Computed properties of MnGaSe2I (P2/m)

MnGaSe2I was derived from CdGaSe2Br (P2/m; itself a randomly generated crystal) by replacing Cd by Mn, then replacing Br by I.

How was it computed?
PBEsol: plane-wave DFT (GPAW), gave the structure
MACE-MPA-0: machine-learned potential, relaxed for itself
MS2: meta-GGA DFT (VASP), relaxed for itself

Computing times, on virtual CPUs of a shared server
Method | k-points | One run
PBEsol (GPAW) | 8×9×4 | 2.1 min on 2 CPUs
MS2 (VASP) | 8×9×4 | not given
MACE-MPA-0 | n/a | under 1 s on 1 CPU
One run is the wall time to compute the 5-atom cell from scratch, at fixed geometry with those k-points, plus any analysis of its bands, orbitals and charges, which differs between methods.

A machine-learned potential finds that this structure, once disturbed, distorts and gains at least 154 meV per atom. The density of states is a broadened average over interpolated bands, and can be 20% or more from the value at the Fermi level itself. The formation energy's elemental references include the I2 molecule and antiferromagnetic fcc Mn. Bulk MnGaSe2I was computed with parallel spins. At its relaxed geometry under PBEsol, the lower of two antiparallel starts ends about 120 meV per magnetic atom lower, so the moment, gap and stability given are not the ground state's.

Where are the atoms?
The crystal is monoclinic (P2/m). Its primitive cell in fractional coordinates:
a, b, c = 4.434, 3.718, 7.889 Å; α, β, γ = 90°, 101.05°, 90°
Ga 0.5 0 0.5
Se 0.6533 0.5 0.3191
Se 0.3467 0.5 0.6809
I 0 0 0
Mn 0.5 0.5 0

What does the calculation predict?
Formation energy (eV/atom): PBEsol gives −0.206, MACE-MPA-0 gives −0.297
Spin moment per atom (μB): PBEsol gives 0.92, MS2 gives 1.00
Volume per atom (Å³): PBEsol gives 25.53, MACE-MPA-0 gives 27.54, MS2 gives 27.03
Bulk modulus (GPa): MACE-MPA-0 gives 34
Density of states at E_F (states/eV per atom): PBEsol gives 0.31, MS2 gives 0.06

It has no band gap in PBEsol.

What is known of its stability?
At 0 K, MACE-MPA-0 finds it unstable, with imaginary vibration in a supercell of 80 atoms (down to 32i cm⁻¹).